Relaxed structures from a DFT study of these cases:
- the reaction HfCl4 → HfCl3* + Cl* on hydroxylated monoclinic ZrO2(-111), with 4.5 bridging OH per nm²
- the reaction O-H* + HfCl4 → O-HfCl3* + HCl on hydroxylated monoclinic ZrO2(-111), with 4.5 bridging OH per nm²
- HfCl4 adsorbed on hydroxylated monoclinic ZrO2(-111), with 4.5 bridging OH per nm²

They can include metastable forms and reference structures, such as a clean host or a free molecule. Learned potentials proposed many of the starting structures, and made any amorphous part.

A slab (H12O78Zr36), relaxed in r2SCAN+rVV10 with the first 45 atoms held:
126
Lattice="11.9703 0 0 -4.9808 11.1149 0 0 0 30" pbc="T T F"
H 0.136 2.003 6.001
H 6.455 5.707 6.001
H 0.808 9.414 6
H 7.439 2.711 6.131
H 1.79 6.416 6.131
H -3.862 10.115 6.135
O -0.314 2.757 6.399
O 6.005 6.461 6.4
O 0.357 10.167 6.4
O 7.946 3.331 6.665
O 2.297 7.037 6.664
O -3.355 10.739 6.665
O 10.665 0.424 7.316
O 5.014 4.129 7.315
O -0.636 7.834 7.316
O 4.149 0.677 7.63
O 8.146 0.699 7.563
Zr 9.684 2.355 7.648
O -1.501 4.382 7.631
O 2.496 4.404 7.561
Zr 4.033 6.059 7.648
O -3.155 8.109 7.562
O 4.819 8.087 7.63
Zr -1.617 9.764 7.648
Zr 3.741 2.632 8.046
Zr -1.91 6.337 8.046
Zr 4.411 10.042 8.046
Zr 6.226 0.108 8.101
Zr 0.575 3.813 8.1
Zr 6.894 7.518 8.101
O 1.751 2.014 8.175
O 8.07 5.719 8.178
O 2.42 9.424 8.178
Zr 0.501 0.4 8.405
Zr 6.821 4.106 8.405
Zr 1.17 7.811 8.405
O 5.89 2.14 8.743
O 0.24 5.845 8.743
O 6.559 9.55 8.743
O -0.659 2.231 9.026
O 5.661 5.936 9.027
O 0.01 9.641 9.027
O 8.57 3.07 9.241
O 2.919 6.775 9.241
O -2.731 10.48 9.241
O 3.789 2.998 9.998
O -1.848 6.724 9.991
O 4.458 10.421 9.98
O 6.678 0.198 10.306
O 1.04 3.893 10.334
O 7.348 7.588 10.304
O 0.247 0.324 10.54
O 6.563 4.019 10.547
O 0.914 7.718 10.541
Zr 5.553 2.028 10.849
Zr 6.232 9.437 10.839
Zr -0.092 5.737 10.859
O 4.241 0.462 11.043
O -1.399 4.178 11.03
O 4.92 7.872 11.048
Zr 0.401 9.738 11.124
Zr -0.278 2.337 11.177
Zr 6.042 6.036 11.169
Zr 8.619 3.562 11.26
Zr 2.974 7.247 11.26
Zr -2.694 10.948 11.285
O 9.736 1.743 11.401
O 4.08 5.419 11.403
O -1.543 9.142 11.44
Zr 8.427 0.173 11.575
Zr 2.772 3.851 11.612
Zr -2.879 7.58 11.582
O 1.778 1.845 11.929
O 8.112 5.589 11.889
O 2.463 9.275 11.867
O 7.302 2 12.112
O 1.65 5.694 12.135
O -4.009 9.395 12.06
O 5.233 10.373 12.406
O 4.546 2.888 12.461
O -1.086 6.633 12.456
O 0.506 10.274 13.129
O -0.229 2.802 13.203
O 6.076 6.439 13.19
O 8.98 3.665 13.4
O 3.318 7.36 13.404
O -2.384 11.017 13.493
O 8.1 0.038 13.675
O 2.431 3.723 13.721
O -3.174 7.479 13.689
Zr 7.826 5.481 14.035
Zr 2.233 9.185 14.02
Zr 1.503 1.76 14.079
Zr 7.797 2.09 14.34
Zr 4.589 3.24 14.407
O 6.595 3.874 14.359
Zr 2.101 5.777 14.35
Zr -1.072 7.012 14.402
O 0.934 7.611 14.354
Zr -3.595 9.417 14.445
Zr 5.244 10.653 14.357
O 0.276 0.144 14.534
O 6.361 8.827 14.555
Zr -0.554 10.977 14.644
O 5.855 1.471 14.774
O 9.834 1.518 14.781
Zr -1.349 3.578 14.784
O 0.152 5.216 14.79
O 4.177 5.194 14.781
Zr 4.964 7.237 14.774
O -1.458 9.046 14.955
O 3.328 1.682 15.139
O -2.333 5.505 15.112
O 3.967 9.181 15.147
O 1.054 9.998 15.734
O 0.357 2.631 15.778
O 6.747 6.366 15.754
O 8.72 3.16 16.04
O 3.046 6.826 16.041
H 7.298 7.031 16.196
H 0.679 9.235 16.189
H 0.128 1.903 16.365
H 8.277 3.912 16.451
H 2.649 7.596 16.462
O -3.652 9.181 16.451
H 7.486 9.333 16.904

A slab (Cl3H11HfO78Zr36), relaxed in r2SCAN+rVV10 with the first 45 atoms held:
129
Lattice="11.9703 0 0 -4.9808 11.1149 0 0 0 30" pbc="T T F"
H 0.136 2.003 6.001
H 6.455 5.707 6.001
H 0.808 9.414 6
H 7.439 2.711 6.131
H 1.79 6.416 6.131
H -3.862 10.115 6.135
O -0.314 2.757 6.399
O 6.005 6.461 6.4
O 0.357 10.167 6.4
O 7.946 3.331 6.665
O 2.297 7.037 6.664
O -3.355 10.739 6.665
O 10.665 0.424 7.316
O 5.014 4.129 7.315
O -0.636 7.834 7.316
O 4.149 0.677 7.63
O 8.146 0.699 7.563
Zr 9.684 2.355 7.648
O -1.501 4.382 7.631
O 2.496 4.404 7.561
Zr 4.033 6.059 7.648
O -3.155 8.109 7.562
O 4.819 8.087 7.63
Zr -1.617 9.764 7.648
Zr 3.741 2.632 8.046
Zr -1.91 6.337 8.046
Zr 4.411 10.042 8.046
Zr 6.226 0.108 8.101
Zr 0.575 3.813 8.1
Zr 6.894 7.518 8.101
O 1.751 2.014 8.175
O 8.07 5.719 8.178
O 2.42 9.424 8.178
Zr 0.501 0.4 8.405
Zr 6.821 4.106 8.405
Zr 1.17 7.811 8.405
O 5.89 2.14 8.743
O 0.24 5.845 8.743
O 6.559 9.55 8.743
O -0.659 2.231 9.026
O 5.661 5.936 9.027
O 0.01 9.641 9.027
O 8.57 3.07 9.241
O 2.919 6.775 9.241
O -2.731 10.48 9.241
O 3.794 2.998 9.991
O -1.848 6.726 9.993
O 4.459 10.429 9.974
O 6.672 0.199 10.306
O 1.037 3.886 10.33
O 7.353 7.59 10.312
O 0.248 0.32 10.542
O 6.567 4.026 10.547
O 0.908 7.724 10.541
Zr 5.56 2.033 10.843
Zr 6.228 9.438 10.836
Zr -0.095 5.738 10.863
O 4.244 0.461 11.049
O -1.401 4.171 11.014
O 4.92 7.873 11.029
Zr 0.396 9.742 11.148
Zr -0.279 2.331 11.179
Zr 6.044 6.044 11.174
Zr 8.623 3.568 11.259
Zr 2.971 7.259 11.252
Zr -2.682 10.947 11.28
O 9.737 1.742 11.406
O 4.087 5.426 11.402
O -1.541 9.137 11.45
Zr 8.421 0.174 11.563
Zr 2.776 3.859 11.587
Zr -2.862 7.562 11.596
O 1.794 1.836 11.922
O 8.112 5.595 11.9
O 2.442 9.289 11.865
O 7.301 2.003 12.105
O 1.661 5.7 12.102
O -4.001 9.395 12.056
O 4.552 2.899 12.442
O 5.185 10.34 12.391
O -1.099 6.588 12.469
O -0.225 2.823 13.197
O 6.09 6.461 13.202
O 0.454 10.26 13.189
O 8.983 3.669 13.393
O 3.345 7.369 13.384
O -2.321 10.991 13.543
O 8.084 0.047 13.67
O 2.439 3.745 13.684
O -3.132 7.504 13.718
Zr 7.832 5.493 14.046
Zr 2.227 9.176 14.019
Zr 1.51 1.767 14.055
O 0.221 0.181 14.234
O 0.924 7.597 14.197
Zr 7.806 2.105 14.319
O 6.599 3.879 14.322
Zr 2.108 5.785 14.303
Zr -3.69 9.471 14.336
Zr 5.208 10.671 14.339
Zr 4.586 3.287 14.377
Zr -1.018 6.938 14.453
O 6.344 8.848 14.493
O 9.825 1.534 14.741
Zr -0.504 11.073 14.741
O 5.839 1.499 14.774
Zr -1.348 3.552 14.788
O 0.17 5.192 14.758
O 4.174 5.222 14.761
Zr 4.956 7.258 14.779
O 3.325 1.757 15.118
O -2.326 5.463 15.113
O 3.967 9.176 15.141
O -1.56 8.988 15.211
O 0.374 2.579 15.742
O 6.723 6.35 15.739
O 1.126 9.992 15.694
O 8.7 3.138 16.032
O 2.98 6.82 16.004
H 0.929 9.384 16.418
O -3.744 9.666 16.359
H 0.842 2.954 16.493
H 8.27 3.877 16.478
H 7.172 6.717 16.514
H 2.509 7.498 16.499
Cl -0.274 7.286 17.206
Hf -2.177 8.992 17.153
Cl -1.061 11.03 17.717
Cl 8.568 7.445 18.522

A slab (Cl3H11HfO78Zr36), relaxed in r2SCAN+rVV10 with the first 45 atoms held:
129
Lattice="11.9703 0 0 -4.9808 11.1149 0 0 0 30" pbc="T T F"
H 0.136 2.003 6.001
H 6.455 5.707 6.001
H 0.808 9.414 6
H 7.439 2.71 6.131
H 1.79 6.416 6.131
H -3.862 10.115 6.135
O -0.314 2.757 6.399
O 6.005 6.461 6.4
O 0.357 10.167 6.4
O 7.946 3.331 6.665
O 2.297 7.037 6.664
O -3.355 10.739 6.665
O 10.665 0.424 7.316
O 5.014 4.129 7.315
O -0.636 7.834 7.316
O 4.15 0.677 7.63
O 8.146 0.699 7.563
Zr 9.684 2.355 7.648
O -1.501 4.382 7.631
O 2.496 4.404 7.561
Zr 4.033 6.059 7.648
O -3.154 8.109 7.562
O 4.819 8.087 7.63
Zr -1.617 9.764 7.648
Zr 3.741 2.632 8.046
Zr -1.91 6.337 8.046
Zr 4.411 10.042 8.046
Zr 6.226 0.108 8.101
Zr 0.575 3.813 8.1
Zr 6.894 7.518 8.101
O 1.75 2.014 8.175
O 8.07 5.719 8.178
O 2.42 9.424 8.178
Zr 0.501 0.4 8.405
Zr 6.821 4.106 8.405
Zr 1.17 7.811 8.405
O 5.89 2.14 8.743
O 0.24 5.845 8.743
O 6.559 9.55 8.743
O -0.659 2.231 9.026
O 5.661 5.936 9.027
O 0.01 9.641 9.027
O 8.57 3.07 9.241
O 2.919 6.775 9.241
O -2.731 10.48 9.241
O 3.789 2.988 9.993
O -1.851 6.722 9.992
O 4.458 10.419 9.979
O 6.671 0.197 10.308
O 1.035 3.882 10.333
O 7.354 7.593 10.311
O 0.249 0.316 10.543
O 6.567 4.024 10.546
O 0.909 7.726 10.54
Zr 5.556 2.03 10.842
Zr 6.231 9.437 10.841
Zr -0.098 5.74 10.864
O -1.398 4.17 11.031
O 4.92 7.878 11.037
O 4.245 0.459 11.074
Zr -0.28 2.328 11.173
Zr 6.042 6.043 11.168
Zr 2.969 7.258 11.249
Zr 0.398 9.741 11.153
Zr 8.62 3.564 11.257
Zr -2.685 10.938 11.291
O 9.731 1.742 11.387
O 4.08 5.426 11.393
O -1.546 9.135 11.437
Zr 8.425 0.173 11.567
Zr 2.774 3.859 11.591
Zr -2.861 7.564 11.594
O 1.787 1.827 11.932
O 8.111 5.596 11.9
O 2.45 9.287 11.865
O 7.295 1.998 12.106
O 1.656 5.704 12.101
O -4.008 9.389 12.084
O 4.561 2.914 12.44
O 5.222 10.381 12.401
O -1.097 6.604 12.463
O -0.243 2.758 13.206
O 6.069 6.443 13.186
O 0.448 10.216 13.2
O 8.969 3.645 13.383
O 3.334 7.365 13.384
O -2.363 10.972 13.544
O 8.083 0.039 13.666
O 2.428 3.75 13.68
O -3.12 7.5 13.72
Zr 7.813 5.485 14.034
Zr 2.219 9.171 14.018
Zr 1.493 1.749 14.063
O 0.908 7.597 14.229
Zr 7.799 2.095 14.315
O 6.596 3.885 14.347
Zr 2.09 5.784 14.304
Zr 4.584 3.287 14.376
Zr -3.679 9.411 14.397
Zr 5.219 10.658 14.355
O 0.259 0.129 14.488
Zr -1.038 6.952 14.452
O 6.332 8.824 14.46
O 9.817 1.52 14.749
O 0.149 5.191 14.729
Zr -0.53 11.056 14.744
O 5.842 1.503 14.807
Zr -1.362 3.546 14.785
O 4.166 5.22 14.784
Zr 4.94 7.244 14.776
O 3.318 1.763 15.064
O -2.342 5.442 15.064
O -1.49 9.073 15.206
O 3.962 9.188 15.156
O 0.375 2.615 15.747
O 6.731 6.395 15.737
O 1.148 9.978 15.709
O 8.702 3.132 16.032
O 2.943 6.833 16
H 7.229 7.091 16.2
H 2.464 7.541 16.445
O -3.762 8.945 16.43
H 1.608 10.413 16.431
H 0.842 3.014 16.486
H 8.265 3.878 16.459
Cl -0.706 6.946 17.235
Hf -2.067 8.965 17.25
Cl 3.832 0.087 17.448
Cl -2.63 8.751 19.543

A slab (H12O78Zr36), relaxed in r2SCAN+rVV10 with the first 45 atoms held:
126
Lattice="11.9703 0 0 -4.9808 11.1149 0 0 0 30" pbc="T T F"
H 0.136 2.003 6.001
H 6.455 5.707 6.001
H 0.808 9.414 6
H 7.439 2.71 6.131
H 1.79 6.416 6.131
H -3.862 10.115 6.135
O -0.314 2.757 6.399
O 6.005 6.461 6.4
O 0.357 10.167 6.4
O 7.946 3.331 6.665
O 2.297 7.037 6.664
O -3.355 10.739 6.665
O 10.665 0.424 7.316
O 5.014 4.129 7.315
O -0.636 7.834 7.316
O 4.15 0.677 7.63
O 8.146 0.699 7.563
Zr 9.684 2.355 7.648
O -1.501 4.382 7.631
O 2.496 4.404 7.561
Zr 4.033 6.059 7.648
O -3.154 8.109 7.562
O 4.819 8.087 7.63
Zr -1.617 9.764 7.648
Zr 3.741 2.632 8.046
Zr -1.91 6.337 8.046
Zr 4.411 10.042 8.046
Zr 6.226 0.108 8.101
Zr 0.575 3.813 8.1
Zr 6.894 7.518 8.101
O 1.75 2.014 8.175
O 8.07 5.719 8.178
O 2.42 9.424 8.178
Zr 0.501 0.4 8.405
Zr 6.821 4.106 8.405
Zr 1.17 7.811 8.405
O 5.89 2.14 8.743
O 0.24 5.845 8.743
O 6.559 9.55 8.743
O -0.659 2.231 9.026
O 5.661 5.936 9.027
O 0.01 9.641 9.027
O 8.57 3.07 9.241
O 2.919 6.775 9.241
O -2.731 10.48 9.24
O 3.799 3.006 9.992
O -1.864 6.698 9.99
O 4.476 10.415 9.982
O 6.68 0.198 10.31
O 1.029 3.903 10.328
O 7.353 7.598 10.321
O 6.571 4.022 10.543
O 0.902 7.716 10.54
O 0.238 0.314 10.55
Zr 5.543 2.034 10.833
Zr -0.088 5.741 10.847
Zr 6.237 9.436 10.855
O 4.247 0.466 11.029
O 4.918 7.875 11.026
O -1.399 4.166 11.057
Zr -0.271 2.334 11.199
Zr 6.037 6.04 11.174
Zr 0.379 9.742 11.166
Zr 8.635 3.57 11.27
Zr 2.968 7.256 11.258
Zr -2.688 10.964 11.263
O 9.729 1.732 11.44
O 4.089 5.432 11.404
O -1.568 9.133 11.405
Zr 8.431 0.138 11.542
Zr 2.776 3.866 11.595
Zr -2.881 7.566 11.593
O 1.808 1.871 11.863
O 8.092 5.567 11.912
O 2.438 9.271 11.861
O 7.294 2.001 12.099
O 1.654 5.701 12.114
O -4.007 9.402 12.111
O -1.115 6.607 12.434
O 5.208 10.313 12.442
O 4.601 2.934 12.454
O -0.213 2.737 13.216
O 6.077 6.496 13.205
O 0.426 10.212 13.187
O 3.337 7.362 13.396
O -2.342 11.053 13.399
O 8.933 3.659 13.489
O 8.077 0.02 13.617
O 2.455 3.743 13.674
O -3.231 7.463 13.686
Zr 1.528 1.758 14.03
Zr 2.174 9.174 14.014
Zr 7.823 5.492 14.072
Zr 7.711 2.022 14.181
O 0.219 0.161 14.285
Zr 2.122 5.783 14.332
O 0.931 7.583 14.27
Zr -3.584 9.487 14.342
Zr 4.598 3.245 14.408
Zr -1.074 6.978 14.376
Zr 5.212 10.718 14.39
O 6.636 3.841 14.577
O 5.826 1.431 14.799
O 0.176 5.219 14.782
O 4.18 5.205 14.816
Zr 4.96 7.28 14.786
O -1.484 8.926 14.795
O 6.44 8.9 14.788
Zr -0.697 10.929 14.781
Zr -1.266 3.622 14.892
O 9.579 1.558 14.981
O 3.347 1.746 15.11
O -2.359 5.5 15.122
O 3.957 9.217 15.118
O 0.508 2.564 15.679
O 6.659 6.333 15.783
O 1.048 9.961 15.757
O 3.018 6.867 16.023
O -2.68 10.549 16.027
H 6.413 5.577 16.327
H 1.569 10.581 16.278
H 1.854 0.18 16.443
H 2.566 7.617 16.428
H 0.493 2.602 16.637
O 10.349 3.524 16.872
H 9.966 4.325 17.239

A slab (Cl3H11HfO78Zr36), relaxed in r2SCAN+rVV10 with the first 45 atoms held:
129
Lattice="11.9703 0 0 -4.9808 11.1149 0 0 0 30" pbc="T T F"
H 0.136 2.003 6.001
H 6.455 5.707 6.001
H 0.808 9.414 6
H 7.439 2.71 6.131
H 1.79 6.416 6.131
H -3.862 10.115 6.135
O -0.314 2.757 6.399
O 6.005 6.461 6.4
O 0.357 10.167 6.4
O 7.946 3.331 6.665
O 2.297 7.037 6.664
O -3.355 10.739 6.665
O 10.665 0.424 7.316
O 5.014 4.129 7.315
O -0.636 7.834 7.316
O 4.15 0.677 7.63
O 8.146 0.699 7.563
Zr 9.684 2.355 7.648
O -1.501 4.382 7.631
O 2.496 4.404 7.561
Zr 4.033 6.059 7.648
O -3.154 8.109 7.562
O 4.819 8.087 7.63
Zr -1.617 9.764 7.648
Zr 3.741 2.632 8.046
Zr -1.91 6.337 8.046
Zr 4.411 10.042 8.046
Zr 6.226 0.108 8.101
Zr 0.575 3.813 8.1
Zr 6.894 7.518 8.101
O 1.75 2.014 8.175
O 8.07 5.719 8.178
O 2.42 9.424 8.178
Zr 0.501 0.4 8.405
Zr 6.821 4.106 8.405
Zr 1.17 7.811 8.405
O 5.89 2.14 8.743
O 0.24 5.845 8.743
O 6.559 9.55 8.743
O -0.659 2.231 9.026
O 5.661 5.936 9.027
O 0.01 9.641 9.027
O 8.57 3.07 9.241
O 2.919 6.775 9.241
O -2.731 10.48 9.24
O 3.795 3.008 9.981
O -1.862 6.689 9.991
O 4.471 10.42 9.989
O 6.688 0.197 10.318
O 1.019 3.904 10.318
O 7.354 7.588 10.328
O 0.235 0.315 10.546
O 6.573 4.018 10.544
O 0.911 7.725 10.541
Zr 5.552 2.03 10.835
Zr -0.09 5.741 10.845
Zr 6.226 9.442 10.866
O 4.25 0.468 11.032
O 4.921 7.873 11.025
O -1.402 4.165 11.08
Zr -0.274 2.333 11.19
Zr 6.041 6.035 11.175
Zr 0.387 9.746 11.168
Zr -2.686 10.963 11.249
Zr 8.63 3.547 11.281
Zr 2.971 7.265 11.254
O 9.737 1.727 11.438
O 4.084 5.442 11.393
O -1.568 9.131 11.389
Zr 8.443 0.137 11.578
Zr 2.772 3.876 11.57
Zr -2.877 7.567 11.587
O 1.792 1.878 11.854
O 8.107 5.54 11.927
O 2.451 9.285 11.884
O 7.294 1.995 12.117
O 1.651 5.707 12.106
O -3.996 9.405 12.095
O 4.565 2.96 12.408
O -1.095 6.622 12.435
O 5.206 10.297 12.461
O -0.236 2.745 13.23
O 6.084 6.48 13.199
O 0.422 10.162 13.187
O 3.332 7.359 13.39
O -2.323 11.06 13.378
O 8.942 3.592 13.548
O 8.132 0.054 13.682
O 2.441 3.745 13.66
O -3.229 7.461 13.671
Zr 1.533 1.747 14.008
Zr 2.167 9.183 14.027
Zr 7.821 5.478 14.068
O 0.223 0.161 14.207
Zr 7.64 2.022 14.26
Zr 2.149 5.796 14.316
O 0.946 7.585 14.315
Zr -3.581 9.484 14.314
Zr 4.552 3.246 14.359
Zr -1.07 7.006 14.373
O 5.712 1.419 14.524
O 6.591 3.841 14.504
Zr 5.253 10.647 14.458
O 6.444 8.869 14.703
O 0.195 5.223 14.794
O 4.174 5.215 14.773
Zr 4.959 7.256 14.785
O -1.49 8.935 14.772
Zr -0.719 10.944 14.767
Zr -1.202 3.704 14.852
O 3.313 1.766 15.133
O -2.336 5.51 15.077
O 3.958 9.166 15.115
O 9.587 1.533 15.203
O 0.526 2.547 15.683
O 1.046 10.03 15.739
O 6.69 6.339 15.759
O 3.041 6.832 16.031
O -2.707 10.546 15.988
H 1.538 10.591 16.351
H 1.78 0.117 16.452
H 0.891 2.858 16.514
H 6.556 5.69 16.458
H 2.6 7.576 16.456
O 10.337 3.502 16.851
Cl 7.251 1.887 17.057
Cl 5.998 10.846 17.182
Hf 9.684 1.816 17.298
Cl 9.652 1.832 19.668
